Relaxed point defects in BaSr3O4 (Pm-3m)

Each is one defect in a periodic cell, named by the atoms that it adds and removes. Nearby atoms may have rearranged, and its site needn't be the most stable one. Unless it was free, the lattice is the bulk crystal's, which may come from another functional.

Na in place of one Sr atom (Ba8NaO32Sr23, charge -1), relaxed in r2SCAN:
64
Lattice="10.5434 0 0 0 10.5434 0 0 0 10.5434" pbc="T T T"
Ba 5.269 0.007 0.004
Ba 10.542 0.04 0.037
Sr 2.599 2.635 0.027
Sr 7.938 2.632 0.023
Ba 10.542 5.23 0.039
Ba 5.271 5.267 0.002
Sr 2.602 0.036 2.631
Sr 7.935 0.031 2.631
O 2.724 2.638 2.626
Sr 5.274 2.633 2.629
O 7.841 2.638 2.631
Na 10.512 2.608 2.647
Sr 2.6 5.241 2.633
Sr 7.941 5.247 2.629
O 5.265 5.285 2.631
O 10.534 5.406 2.633
Sr 0.002 7.911 2.63
O 2.652 7.912 2.626
Sr 5.272 7.903 2.629
O 7.891 7.913 2.629
O 10.536 10.437 2.634
O 5.268 10.527 2.632
Ba 10.542 0.036 5.232
Sr 2.602 2.632 5.233
Sr 7.937 2.631 5.24
Ba 0 5.231 5.227
O 2.634 0.002 5.256
Ba 5.27 0.007 5.263
O 5.273 2.636 5.277
O 2.633 5.275 5.262
Ba 5.27 5.266 5.261
O 7.908 5.27 5.264
O 0 7.907 5.294
Sr 2.622 7.903 5.26
O 5.271 7.909 5.271
Sr 7.92 7.902 5.261
O 7.906 10.537 5.263
O 10.54 2.634 5.384
Sr 2.62 0.005 7.903
Sr 7.92 0.008 7.903
Sr 0.001 2.634 7.901
O 2.654 2.636 7.897
Sr 5.272 2.633 7.899
O 7.892 2.638 7.901
Sr 2.622 5.266 7.904
O 5.269 5.276 7.903
Sr 7.922 5.269 7.901
O 10.542 5.298 7.904
O 2.641 7.908 7.898
Sr 5.266 7.903 7.9
O 7.893 7.91 7.901
Sr 10.54 7.904 7.902
O 5.269 10.533 7.904
O 10.542 10.515 7.905
O -0.001 2.635 10.411
O 5.276 2.636 10.519
O 2.633 5.27 10.533
O 7.908 5.268 10.532
O 0 7.907 10.507
Sr 2.62 7.907 10.541
O 5.271 7.909 10.527
Sr 7.919 7.903 10.542
O 2.633 10.54 10.526
O 7.906 10.535 10.531

Na in place of one Sr atom (Ba8NaO32Sr23, charge +1), loosely relaxed in r2SCAN:
64
Lattice="10.5434 0 0 0 10.5434 0 0 0 10.5434" pbc="T T T"
Ba 0.002 5.244 0.032
Ba -0.001 10.536 0.021
O 1.582 2.685 1.938
Sr 2.53 0.05 2.572
O 5.231 0.023 2.586
O 2.956 2.634 2.562
O 7.848 2.634 2.592
Sr 2.525 5.206 2.562
O 5.233 5.264 2.589
Sr 7.903 5.276 2.597
O 10.437 5.473 2.594
O 2.6 7.912 2.567
Sr 5.216 7.909 2.618
O 7.825 7.911 2.597
Sr 10.499 7.927 2.646
O 10.434 10.416 2.598
Sr 7.891 10.529 2.607
Sr 5.372 2.639 2.651
Na 10.178 2.553 2.976
O 2.585 0.055 5.196
O 5.25 2.632 5.249
O 2.585 5.226 5.188
O 7.87 5.249 5.247
Ba 5.225 5.285 5.219
Ba 10.502 5.26 5.187
Sr 2.593 7.903 5.2
O 5.229 7.903 5.249
Sr 7.867 7.9 5.247
Ba 5.225 10.521 5.216
Ba 10.502 10.526 5.203
O 7.869 0.023 5.252
Sr 2.603 2.635 5.27
Sr 7.863 2.63 5.251
O 10.514 7.896 5.32
O 10.493 2.624 5.359
Sr 10.501 2.633 7.693
Sr 5.275 2.631 7.802
Sr 2.601 5.288 7.849
Sr 5.253 7.9 7.848
O 5.233 0.023 7.872
Sr 7.887 0.004 7.872
O 10.512 0.057 7.923
O 2.581 2.641 7.876
O 7.92 2.642 7.933
O 5.236 5.243 7.875
O 10.514 5.221 7.923
Sr 7.89 5.277 7.862
O 2.611 7.912 7.856
O 7.888 7.913 7.899
Sr 10.52 7.89 7.862
Sr 2.6 10.531 7.862
Sr 2.891 2.638 10.41
O 2.611 0.054 10.464
O 7.929 0.069 10.5
O 5.321 2.632 10.478
Sr 7.699 2.632 10.524
O 7.933 5.208 10.492
O 2.615 5.251 10.451
Ba 5.264 5.314 10.518
Sr 2.629 7.906 10.497
O 5.258 7.903 10.489
Sr 7.874 7.898 10.519
O 10.525 7.895 10.512
Ba 5.26 10.49 10.513

Na in place of one Sr atom (Ba8NaO32Sr23, atomic moments summing to 0.3 μB), loosely relaxed in r2SCAN:
64
Lattice="10.5434 0 0 0 10.5434 0 0 0 10.5434" pbc="T T T"
Ba 10.536 0.063 0.025
Ba 10.539 5.193 0.037
O 1.638 2.683 2.008
O 5.238 0.002 2.589
Sr 2.53 0.071 2.57
O 7.838 2.636 2.6
Sr 2.521 5.198 2.567
O 5.243 5.276 2.588
Sr 7.906 5.287 2.603
O 10.436 5.483 2.598
O 2.609 7.923 2.58
Sr 5.222 7.903 2.605
O 7.83 7.914 2.599
Sr 10.512 7.92 2.601
O 10.433 10.396 2.605
Sr 7.892 10.524 2.604
O 3.034 2.637 2.65
Sr 5.401 2.634 2.652
Na 10.184 2.548 2.904
O 2.586 0.043 5.191
O 7.867 0.011 5.248
Sr 7.871 2.631 5.249
O 2.586 5.236 5.191
Ba 5.227 5.279 5.215
O 7.868 5.264 5.249
Ba 10.501 5.255 5.186
Sr 2.581 7.901 5.203
O 5.225 7.903 5.249
Sr 7.873 7.901 5.237
Ba 5.226 10.526 5.218
Ba 10.502 10.536 5.207
Sr 2.588 2.633 5.272
O 5.26 2.632 5.26
O 10.511 7.9 5.304
O 10.486 2.625 5.352
Sr 10.5 2.634 7.745
O 2.616 2.637 7.846
Sr 5.272 2.634 7.821
O 5.229 0.008 7.868
O 10.508 0.012 7.903
O 7.885 2.636 7.883
Sr 2.589 5.289 7.862
O 5.23 5.263 7.867
Sr 7.891 5.277 7.875
O 10.51 5.262 7.9
O 2.614 7.91 7.852
Sr 5.246 7.902 7.858
O 7.874 7.908 7.878
Sr 10.518 7.897 7.88
Sr 2.592 10.524 7.862
Sr 7.887 10.534 7.876
Sr 2.808 2.632 10.424
O 2.616 0.019 10.465
O 7.907 0.025 10.495
O 5.3 2.633 10.472
Sr 7.748 2.633 10.508
O 2.618 5.274 10.459
Ba 5.258 5.305 10.513
O 7.91 5.253 10.495
Sr 2.593 7.904 10.509
O 5.248 7.904 10.489
Sr 7.899 7.901 10.511
O 10.52 7.907 10.493
Ba 5.257 10.502 10.513

Li in place of one Sr atom (Ba8LiO32Sr23, charge -1), relaxed in r2SCAN:
64
Lattice="10.5434 0 0 0 10.5434 0 0 0 10.5434" pbc="T T T"
O 7.92 0.007 0.008
Sr 2.648 2.609 0.004
O 5.267 2.619 0.005
Ba 5.28 5.25 0.001
O 7.917 5.264 0.013
Sr 7.924 7.885 0.01
O 0.066 2.563 0.112
Sr 7.938 2.619 0.083
Ba 0.005 5.191 0.071
Li 0.41 2.137 2.139
Sr 2.649 0.004 2.61
O 5.268 0.002 2.618
O 0.067 0.115 2.561
Sr 7.94 0.083 2.62
O 2.592 2.602 2.603
Sr 5.224 2.643 2.645
Sr 2.565 5.247 2.624
Sr 7.966 5.229 2.639
O 5.227 5.304 2.628
O 10.531 5.573 2.632
O 2.643 7.93 2.63
Sr 5.273 7.902 2.631
O 7.89 7.955 2.637
Sr 10.538 7.972 2.626
O 7.697 2.655 2.655
Ba 5.28 0.003 5.248
Ba 0.006 0.073 5.188
Sr 2.565 2.623 5.248
Sr 7.964 2.639 5.23
Ba 10.539 5.196 5.194
O 7.917 0.012 5.264
O 5.226 2.629 5.308
O 2.627 5.259 5.26
Ba 5.268 5.256 5.253
O 7.907 5.271 5.272
O 0 7.918 5.3
Sr 2.622 7.897 5.259
O 5.275 7.902 5.276
Sr 7.934 7.909 5.256
O 2.64 10.526 5.268
O 10.529 2.632 5.573
Sr 7.925 0.01 7.885
O 2.645 2.63 7.929
Sr 5.273 2.629 7.904
O -0.001 5.294 7.917
Sr 2.621 5.26 7.898
O 5.276 5.272 7.9
Sr 7.933 5.256 7.91
Sr 0.001 7.876 7.876
O 2.649 7.899 7.899
Sr 5.282 7.89 7.892
O 7.905 7.909 7.91
O 0.006 10.525 7.867
Sr 2.634 10.537 7.878
O 5.285 10.528 7.889
O 7.891 2.636 7.955
Sr 10.538 2.627 7.972
O 2.64 5.267 10.528
O 0.007 7.869 10.528
Sr 2.634 7.877 10.536
O 5.285 7.891 10.531
Ba 0.006 10.497 10.494
O 2.648 10.516 10.517
Ba 5.287 10.529 10.527

Li in place of one Sr atom (Ba8LiO32Sr23, charge +1), relaxed in r2SCAN:
64
Lattice="10.5434 0 0 0 10.5434 0 0 0 10.5434" pbc="T T T"
Ba 10.532 10.521 0.041
Ba 10.539 5.182 0.069
O 1.465 2.782 2.017
O 2.876 2.662 2.534
Sr 2.576 0.033 2.595
Sr 7.892 0.045 2.623
O 5.192 0.057 2.597
Sr 5.325 2.649 2.644
O 7.78 2.658 2.571
Sr 2.507 5.258 2.564
O 5.206 5.298 2.583
Sr 7.928 5.273 2.593
O 10.441 5.635 2.563
Sr 5.224 7.905 2.615
O 2.594 7.97 2.573
O 7.826 7.967 2.591
Sr 10.486 7.993 2.633
O 10.448 0.084 2.674
Li 10.519 2.065 3.117
Ba 10.506 5.2 5.103
O 7.877 0.035 5.247
O 2.588 0.058 5.194
O 10.524 2.544 5.193
O 5.23 2.619 5.234
Sr 7.897 2.61 5.152
O 2.589 5.237 5.192
Ba 5.236 5.265 5.209
O 7.879 5.254 5.242
Sr 2.607 7.869 5.218
O 5.233 7.888 5.25
Sr 7.875 7.873 5.235
Ba 5.235 10.507 5.23
Sr 2.616 2.613 5.252
O 10.515 7.841 5.301
Ba 10.506 10.439 5.303
Sr 10.504 2.643 7.606
Sr 5.284 2.631 7.803
Sr 2.599 5.284 7.844
Sr 2.609 0.003 7.878
O 5.233 0.039 7.881
Sr 7.89 0.017 7.891
O 2.567 2.658 7.878
O 7.935 2.653 7.918
O 10.513 5.225 7.908
O 5.237 5.256 7.866
Sr 7.895 5.263 7.858
Sr 10.508 7.812 7.875
O 2.596 7.927 7.862
Sr 5.248 7.891 7.852
O 7.884 7.921 7.886
O 10.514 0.144 7.969
Sr 2.836 2.636 10.442
O 2.597 0.076 10.474
O 7.925 0.084 10.505
O 5.28 2.631 10.475
Sr 7.686 2.633 10.534
O 7.929 5.216 10.497
O 2.602 5.261 10.454
Ba 5.257 5.307 10.512
Sr 2.619 7.888 10.498
O 5.253 7.9 10.484
Sr 7.892 7.886 10.516
O 10.527 7.891 10.499
Ba 5.258 10.489 10.52

Ag in place of one Sr atom (AgBa8O32Sr23, charge -1), relaxed in r2SCAN:
64
Lattice="10.5434 0 0 0 10.5434 0 0 0 10.5434" pbc="T T T"
Ba 5.277 0.014 0.018
O 7.916 0.004 0.001
Sr 2.579 2.641 0.026
Sr 7.966 2.64 0.048
O 2.643 5.278 0.003
Ba 5.283 5.267 0.023
O 7.92 5.269 0.005
Sr 2.621 7.914 0.013
Sr 7.931 7.913 0.016
Ba 0.004 0.073 0.077
Ba 0.01 5.208 0.056
Sr 2.579 0.024 2.64
Sr 7.966 0.046 2.638
O 2.703 2.634 2.635
Sr 5.251 2.63 2.628
O 7.727 2.627 2.629
Sr 7.941 5.209 2.647
Sr 2.632 5.265 2.648
O 2.654 7.892 2.643
Sr 5.28 7.917 2.638
O 7.891 7.885 2.64
Sr 10.539 7.877 2.634
O 10.541 10.292 2.643
O 5.249 10.521 2.644
O 5.256 5.28 2.652
O 0.009 5.351 2.665
Ag 0.262 2.927 2.935
Ba 0.011 0.051 5.212
Sr 7.94 2.649 5.213
O 2.644 0.005 5.277
Ba 5.284 0.018 5.271
O 7.92 0.007 5.267
Sr 2.634 2.649 5.269
O 5.255 2.649 5.278
O 0.007 2.662 5.347
Ba 0.014 5.285 5.286
O 2.65 5.279 5.278
Ba 5.289 5.28 5.284
O 7.924 5.27 5.267
O 0.002 7.926 5.301
Sr 2.634 7.924 5.277
O 5.275 7.921 5.282
Sr 7.925 7.924 5.266
Sr 2.621 0.009 7.913
Sr 7.932 0.012 7.911
O 2.653 2.639 7.893
Sr 5.279 2.64 7.916
O 7.89 2.636 7.888
Sr 10.538 2.636 7.874
O 0.003 5.302 7.929
Sr 2.634 5.273 7.923
O 5.277 5.285 7.925
Sr 7.925 5.262 7.922
O 2.647 7.91 7.914
Sr 5.278 7.921 7.92
O 7.899 7.906 7.91
Sr 10.541 7.932 7.931
O 0.001 10.521 7.908
O 5.274 10.541 7.916
O 10.54 2.64 10.288
O 2.636 0.001 10.542
O 5.248 2.64 10.518
O 0 7.905 10.515
O 5.273 7.912 10.538

Ag in place of one Sr atom (AgBa8O32Sr23, charge +1), loosely relaxed in r2SCAN:
64
Lattice="10.5434 0 0 0 10.5434 0 0 0 10.5434" pbc="T T T"
Sr 2.839 2.638 0.054
O 0.454 1.021 2.415
O 10.379 10.188 2.524
Sr 2.705 0.043 2.575
O 5.3 -0.001 2.575
Sr 7.845 0.062 2.586
O 2.914 2.693 2.585
O 7.812 2.681 2.6
Sr 2.634 5.219 2.59
O 5.296 5.323 2.582
Sr 7.866 5.297 2.603
O 10.521 5.317 2.567
Sr 10.539 7.801 2.625
O 2.624 7.909 2.579
Sr 5.259 7.917 2.617
O 7.907 7.927 2.583
Sr 5.316 2.678 2.669
Ag 10.231 3.107 2.733
Ba 0.01 0.112 5.127
Sr 2.583 2.661 5.096
O 2.625 0.016 5.213
Ba 5.267 0.042 5.227
O 7.922 0.05 5.224
Sr 7.92 2.682 5.206
O 2.598 5.252 5.221
Ba 5.236 5.311 5.225
O 7.89 5.296 5.24
Ba 10.52 5.321 5.226
Sr 2.628 7.937 5.22
O 5.269 7.947 5.242
Sr 7.905 7.956 5.228
O 10.541 7.972 5.245
O 5.286 2.675 5.276
O 10.508 2.714 5.436
Sr 0.004 2.663 7.74
Sr 2.628 0.041 7.835
Sr 7.908 0.045 7.841
Sr 5.248 2.667 7.811
Sr 5.267 7.934 7.838
Sr 0.002 7.957 7.802
O 5.268 0.038 7.861
O 10.536 0.054 7.855
Sr 2.626 5.257 7.859
O 5.267 5.284 7.867
Sr 7.894 5.286 7.862
O 10.54 5.251 7.893
O 2.627 7.918 7.879
O 7.918 7.939 7.889
O 2.592 2.644 7.983
O 7.949 2.663 7.964
Ba 0.028 -0.001 10.476
O 2.636 0.024 10.485
O 7.958 0.105 10.512
O 5.279 2.661 10.49
Sr 7.698 2.673 10.539
O 2.586 5.198 10.514
Ba 5.246 5.339 10.496
O 7.917 5.25 10.512
Ba 10.528 5.327 10.485
Sr 2.65 7.932 10.501
O 5.272 7.932 10.493
Sr 7.883 7.939 10.503
O 10.541 7.917 10.504
Ba 5.291 10.528 10.48

Ag in place of one Sr atom (AgBa8O32Sr23, charge +3), loosely relaxed in r2SCAN:
64
Lattice="10.5434 0 0 0 10.5434 0 0 0 10.5434" pbc="T T T"
Ba 0 5.258 0.005
O 1.536 2.653 1.931
Sr 2.541 0.027 2.567
O 5.232 0.041 2.585
Sr 5.358 2.635 2.646
O 7.897 2.624 2.636
Sr 2.524 5.245 2.569
O 5.245 5.236 2.584
Sr 7.919 5.308 2.608
O 10.467 5.506 2.579
O 2.611 7.918 2.59
Sr 5.223 7.908 2.608
O 7.836 7.915 2.601
Sr 10.503 7.936 2.627
O 10.444 10.428 2.585
Sr 7.88 10.508 2.61
O 2.86 2.638 2.654
Ag 10.07 2.519 2.773
O 2.589 0.039 5.206
Ba 10.504 -0.001 5.203
O 5.236 2.632 5.237
O 2.59 5.235 5.207
Ba 5.23 5.289 5.213
Ba 10.504 5.253 5.17
Sr 2.591 7.908 5.228
O 5.236 7.905 5.246
Ba 5.23 10.521 5.218
O 7.868 0.009 5.253
Sr 2.582 2.635 5.286
Sr 7.885 2.627 5.265
O 7.871 5.242 5.252
Sr 7.885 7.899 5.252
O 10.514 7.901 5.298
O 10.48 2.627 5.359
Sr 10.507 2.636 7.711
Sr 5.286 2.631 7.816
O 5.24 0.029 7.864
O 10.513 0.058 7.903
O 2.583 2.633 7.886
O 7.918 2.639 7.94
O 5.243 5.242 7.861
O 10.517 5.224 7.902
Sr 2.592 5.288 7.856
Sr 7.908 5.282 7.876
O 2.62 7.905 7.877
Sr 5.257 7.905 7.863
O 7.886 7.911 7.897
Sr 10.527 7.897 7.856
Sr 2.595 10.518 7.855
Sr 7.899 10.539 7.873
Sr 2.878 2.64 10.393
Ba 10.539 0.009 10.528
O 2.614 0.053 10.481
O 7.92 0.059 10.521
O 5.314 2.633 10.53
Sr 7.718 2.626 10.5
O 2.619 5.229 10.483
O 7.929 5.191 10.526
Ba 5.266 5.325 10.501
Sr 2.626 7.912 10.508
O 5.262 7.906 10.506
Sr 7.896 7.899 10.513
O 10.532 7.912 10.505
Ba 5.259 10.486 10.5

Ag in place of one Sr atom (AgBa8O32Sr23, charge -3), relaxed in r2SCAN:
64
Lattice="10.5434 0 0 0 10.5434 0 0 0 10.5434" pbc="T T T"
Ba 5.251 0.023 0.01
Sr 2.598 2.635 0.017
Ba 5.25 5.266 0
Sr 2.562 7.908 0.009
Ba 10.526 0.123 0.102
Sr 7.906 2.632 0.084
Ba 10.524 5.149 0.112
O 7.44 2.569 2.515
Sr 2.575 0.047 2.618
Sr 7.931 0.11 2.616
O 2.819 2.613 2.584
Sr 2.567 5.228 2.619
Sr 7.941 5.16 2.618
O 5.314 5.304 2.63
O 0.186 5.636 2.617
O 2.746 7.9 2.618
Sr 5.292 7.905 2.623
O 7.9 7.887 2.616
Sr 10.507 7.921 2.625
O 0.163 10.221 2.616
O 5.298 10.458 2.63
Sr 5.181 2.661 2.652
Ag 10.253 2.674 2.701
Ba 10.522 0.137 5.141
Ba 10.522 5.138 5.135
Ba 5.247 0.007 5.248
Sr 2.591 2.636 5.227
Sr 7.918 2.633 5.161
Sr 2.556 7.909 5.23
Sr 7.936 7.906 5.243
O 7.891 -0.001 5.255
O 5.349 2.645 5.276
O 2.624 5.291 5.27
Ba 5.247 5.281 5.256
O 7.888 5.267 5.251
O 5.304 7.913 5.276
O 10.529 7.911 5.308
O 2.623 10.52 5.273
O 0.255 2.633 5.645
Sr 2.562 0.028 7.892
Sr 7.93 -0.001 7.889
O 2.775 2.634 7.883
Sr 5.299 2.637 7.884
O 7.905 2.633 7.856
Sr 10.486 2.641 7.912
Sr 2.56 5.24 7.893
O 5.289 5.299 7.896
Sr 7.932 5.268 7.89
O 10.513 5.324 7.899
O 2.648 7.902 7.885
Sr 5.259 7.914 7.9
O 7.893 7.902 7.887
Sr 10.537 7.907 7.889
O 5.287 10.512 7.896
O 10.515 10.485 7.897
O 0.21 2.633 10.208
O 5.324 2.645 10.419
O 2.624 5.294 10.503
O 7.893 5.273 10.522
O 5.298 7.913 10.493
Sr 7.936 7.907 10.54
O 10.53 7.909 10.462
O 2.625 10.513 10.498
O 7.896 10.534 10.513

Ag in place of one Sr atom (AgBa8O32Sr23, charge -2, atomic moments summing to 0.6 μB), relaxed in r2SCAN:
64
Lattice="10.5434 0 0 0 10.5434 0 0 0 10.5434" pbc="T T T"
Ba 5.263 0.015 0.007
Sr 7.962 2.631 0.036
Ba 5.264 5.255 0.009
Sr 2.603 7.905 0.008
Sr 7.927 7.904 0.002
Ba 10.535 0.072 0.055
Sr 2.566 2.635 0.055
Ba 10.536 5.188 0.086
Sr 7.941 0.039 2.632
Sr 2.58 0.072 2.632
O 2.901 2.649 2.625
Sr 5.29 2.64 2.628
O 7.697 2.628 2.629
Sr 2.561 5.215 2.629
Sr 7.971 5.23 2.63
O 5.31 5.319 2.628
O 0.032 5.602 2.631
Sr 0.004 7.942 2.626
O 2.678 7.93 2.629
Sr 5.272 7.904 2.629
O 7.879 7.917 2.63
O 10.535 10.326 2.635
O 5.282 10.505 2.63
Ag 10.37 2.485 2.684
Ba 10.535 0.055 5.217
Sr 2.573 2.632 5.202
Sr 7.953 2.629 5.226
Ba 10.536 5.194 5.178
Ba 5.264 5.255 5.248
O 2.626 0.004 5.261
Ba 5.262 0.011 5.254
O 5.297 2.634 5.304
O 2.627 5.278 5.264
O 7.906 5.279 5.271
O 0.001 7.904 5.319
Sr 2.605 7.903 5.253
O 5.272 7.905 5.284
Sr 7.926 7.901 5.26
O 7.902 10.536 5.273
O 0.014 2.626 5.523
Sr 2.605 0.017 7.904
Sr 7.924 0.008 7.904
Sr 0.003 2.645 7.889
O 2.68 2.638 7.892
Sr 5.273 2.635 7.901
O 7.88 2.636 7.897
O 0.001 5.317 7.902
Sr 2.601 5.258 7.901
O 5.275 5.289 7.9
Sr 7.931 5.263 7.901
Sr 0.005 7.897 7.905
O 2.655 7.91 7.901
Sr 5.271 7.902 7.902
O 7.896 7.907 7.903
O 5.269 10.523 7.901
O 10.541 10.489 7.904
O 0.024 2.631 10.241
O 2.626 0.002 10.533
O 5.307 2.635 10.488
O 2.627 5.276 10.534
O 7.907 5.276 10.533
O 0.002 7.908 10.486
O 5.274 7.907 10.517
O 7.903 10.535 10.527

Ag in place of one Sr atom (AgBa8O32Sr23, atomic moments summing to 0.4 μB), loosely relaxed in r2SCAN:
64
Lattice="10.5434 0 0 0 10.5434 0 0 0 10.5434" pbc="T T T"
Sr 2.771 2.652 0.065
Ag 10.241 3.095 2.317
O 0.442 0.975 2.542
O 10.515 5.35 2.542
Sr 2.704 0.031 2.594
O 5.31 0.002 2.583
Sr 7.866 0.062 2.588
O 2.913 2.694 2.61
O 7.785 2.679 2.612
Sr 2.621 5.218 2.578
O 5.285 5.336 2.578
Sr 7.867 5.284 2.578
Sr -0.001 7.782 2.611
O 2.642 7.905 2.596
Sr 5.273 7.92 2.607
O 7.899 7.915 2.596
O 10.389 10.119 2.572
Sr 5.312 2.677 2.658
Sr 2.56 2.649 5.126
O 2.638 0.005 5.236
Ba 5.275 0.039 5.23
O 7.922 0.047 5.225
Ba 0.013 0.104 5.161
Sr 7.954 2.675 5.211
Ba 10.525 5.241 5.186
O 2.608 5.271 5.221
Ba 5.246 5.299 5.216
O 7.892 5.307 5.227
Sr 2.615 7.927 5.225
O 5.268 7.942 5.246
Sr 7.913 7.947 5.227
O 5.289 2.668 5.286
O 10.539 7.933 5.26
O 10.522 2.678 5.527
Sr 0.005 2.666 7.829
Sr 5.247 2.664 7.828
Sr 2.622 5.267 7.844
Sr 7.893 5.293 7.84
Sr 5.268 7.934 7.841
Sr 0.002 7.958 7.821
O 0.004 0.035 7.878
Sr 2.63 0.04 7.854
O 5.278 0.025 7.862
Sr 7.923 0.044 7.85
O 7.905 2.665 7.942
O 5.263 5.3 7.857
O 10.536 5.303 7.856
O 2.635 7.923 7.879
O 7.907 7.941 7.881
O 2.625 2.65 7.953
Ba 10.528 5.34 10.45
O 2.636 0.013 10.509
Ba 5.279 0.013 10.483
Ba 0.018 0.079 10.527
O 7.934 0.073 10.512
O 5.269 2.672 10.504
Sr 7.744 2.687 10.531
O 2.601 5.253 10.508
Ba 5.246 5.334 10.488
O 7.9 5.293 10.49
Sr 2.629 7.938 10.508
O 5.268 7.945 10.498
Sr 7.903 7.957 10.508
O 10.539 7.958 10.51

Ag in place of one Sr atom (AgBa8O32Sr23, charge +2, atomic moments summing to 0.9 μB), loosely relaxed in r2SCAN:
64
Lattice="10.5434 0 0 0 10.5434 0 0 0 10.5434" pbc="T T T"
Ba 0.001 0.005 0.006
Ba 0.009 5.245 0.03
O 1.528 2.678 1.906
Sr 2.534 0.033 2.56
O 5.224 0.036 2.591
O 2.856 2.642 2.621
Sr 5.347 2.635 2.648
O 7.865 2.629 2.622
Sr 2.521 5.248 2.559
O 5.234 5.239 2.592
Sr 7.922 5.301 2.604
O 10.46 5.512 2.585
O 2.616 7.924 2.586
Sr 5.225 7.901 2.609
O 7.836 7.914 2.605
Sr 10.511 7.927 2.626
O 10.447 10.399 2.586
Sr 7.894 10.51 2.605
Ag 10.054 2.535 2.778
O 2.59 0.04 5.198
O 5.232 2.632 5.234
O 2.592 5.231 5.196
Ba 5.232 5.286 5.223
Ba 10.505 5.253 5.171
Sr 2.59 7.902 5.22
O 5.235 7.904 5.248
Ba 5.23 10.522 5.223
Ba 10.504 10.542 5.195
O 7.868 0.015 5.255
Sr 2.584 2.634 5.282
Sr 7.883 2.633 5.254
O 7.872 5.248 5.253
Sr 7.885 7.902 5.251
O 10.514 7.9 5.307
O 10.481 2.626 5.378
Sr 10.51 2.636 7.705
Sr 5.284 2.634 7.793
O 5.246 0.031 7.87
O 10.52 0.059 7.914
O 2.586 2.638 7.89
O 7.923 2.632 7.939
O 5.249 5.242 7.871
O 10.523 5.224 7.917
Sr 2.597 5.294 7.857
Sr 7.917 5.274 7.884
O 2.611 7.911 7.87
Sr 5.244 7.904 7.851
O 7.875 7.904 7.898
Sr 10.514 7.894 7.866
Sr 2.598 10.524 7.862
Sr 7.911 10.53 7.886
Sr 2.891 2.636 10.401
O 2.616 0.048 10.472
O 7.928 0.062 10.521
O 5.311 2.636 10.518
Sr 7.698 2.629 10.507
O 2.623 5.233 10.465
O 7.937 5.196 10.522
Ba 5.27 5.331 10.512
Sr 2.623 7.902 10.503
O 5.267 7.907 10.503
Sr 7.906 7.902 10.515
O 10.536 7.906 10.511
Ba 5.265 10.484 10.508

Cs in place of one Sr atom (Ba8CsO32Sr23, charge -1), relaxed in r2SCAN:
64
Lattice="10.5434 0 0 0 10.5434 0 0 0 10.5434" pbc="T T T"
Ba 5.27 0.002 -0.001
Ba 10.539 0.027 0.025
Ba 10.542 5.241 0.025
Ba 5.27 5.266 0
Cs 0.001 2.636 2.634
O 2.855 2.635 2.621
Sr 5.274 2.634 2.632
O 7.692 2.637 2.625
Sr 2.645 5.277 2.63
O 5.259 5.324 2.631
Sr 7.899 5.283 2.629
O 10.52 5.519 2.631
Sr 0.002 7.907 2.629
O 2.676 7.906 2.628
Sr 5.27 7.907 2.629
O 7.857 7.909 2.631
O 10.532 10.296 2.631
Sr 2.642 10.533 2.634
O 5.264 10.49 2.631
Sr 7.897 10.534 2.631
Ba -0.001 0.026 5.239
Ba 0.001 5.243 5.238
O 2.634 0.005 5.256
Ba 5.272 0.002 5.264
O 7.908 -0.001 5.26
Sr 2.641 2.633 5.281
O 5.271 2.635 5.315
Sr 7.896 2.632 5.278
O 2.635 5.272 5.257
Ba 5.274 5.268 5.264
O 7.909 5.266 5.262
Sr 2.617 7.905 5.267
O 5.268 7.907 5.283
Sr 7.919 7.903 5.268
O 10.542 7.906 5.325
O 0.002 2.635 5.516
Sr 7.921 0 7.904
O 2.683 2.635 7.898
Sr 5.272 2.634 7.901
O 7.863 2.636 7.901
Sr 10.541 2.636 7.903
Sr 2.617 5.27 7.904
O 5.266 5.289 7.903
Sr 7.922 5.273 7.902
O 10.538 5.329 7.902
Sr 0.001 7.908 7.902
O 2.655 7.906 7.899
Sr 5.274 7.906 7.902
O 7.891 7.908 7.902
Sr 2.616 10.542 7.907
O 5.268 10.523 7.902
O 10.539 10.487 7.902
O 0.013 2.634 10.29
O 2.632 0 10.533
O 7.906 0.001 10.533
Sr 2.642 2.639 10.529
O 5.278 2.634 10.479
Sr 7.895 2.637 10.532
O 2.633 5.273 10.534
O 7.907 5.271 10.533
O 0.002 7.905 10.476
Sr 2.619 7.91 10.537
O 5.273 7.906 10.516
Sr 7.922 7.909 10.539

Cs in place of one Sr atom (Ba8CsO32Sr23, charge +1), loosely relaxed in r2SCAN:
64
Lattice="10.5434 0 0 0 10.5434 0 0 0 10.5434" pbc="T T T"
Cs 0 2.651 2.345
O -0.001 5.543 2.543
O 9.82 10.349 2.542
O 0.718 10.351 2.543
Sr 2.923 0.064 2.611
Sr 7.614 0.065 2.611
O 2.852 2.673 2.603
O 7.689 2.675 2.604
Sr 2.64 5.325 2.601
O 5.271 5.324 2.584
Sr 7.905 5.325 2.599
O 2.725 7.877 2.584
Sr 5.27 7.889 2.629
O 7.815 7.878 2.586
Sr 10.542 7.95 2.646
O 5.268 10.519 2.582
Sr 5.271 2.784 2.68
Ba 10.542 0.065 5.146
Sr 2.645 2.682 5.199
Sr 7.895 2.683 5.199
Ba 5.27 5.338 5.237
Ba 10.542 5.311 5.163
Sr 2.639 7.965 5.229
Sr 7.905 7.966 5.228
Ba 5.27 0.048 5.271
O 2.645 0.061 5.282
O 7.895 0.063 5.283
O 5.269 2.691 5.283
O 2.627 5.294 5.253
O 7.913 5.296 5.253
O -0.001 7.967 5.275
O 5.271 7.963 5.262
O 10.54 2.681 5.385
Sr 10.542 2.691 7.707
Sr 5.272 2.7 7.812
Sr 5.269 7.952 7.84
Sr 10.541 7.957 7.797
Sr 2.615 0.066 7.855
O 5.27 0.058 7.871
Sr 7.924 0.064 7.855
O 10.541 0.082 7.879
O 2.602 2.686 7.942
O 7.94 2.685 7.943
O -0.001 5.281 7.877
Sr 2.623 5.302 7.856
O 5.271 5.301 7.874
Sr 7.922 5.301 7.856
O 2.626 7.939 7.903
O 7.912 7.939 7.905
Ba 5.271 0.013 10.455
O 2.627 0.121 10.465
O 7.914 0.122 10.467
Sr 2.882 2.682 10.527
O 5.27 2.694 10.454
Sr 7.658 2.681 10.526
O 2.598 5.212 10.523
O 7.944 5.212 10.523
Ba 5.271 5.38 10.493
Ba 10.542 5.443 10.493
O 0 7.989 10.473
Sr 2.67 7.983 10.52
O 5.271 7.968 10.475
Sr 7.873 7.982 10.521
Ba 10.542 10.514 10.493
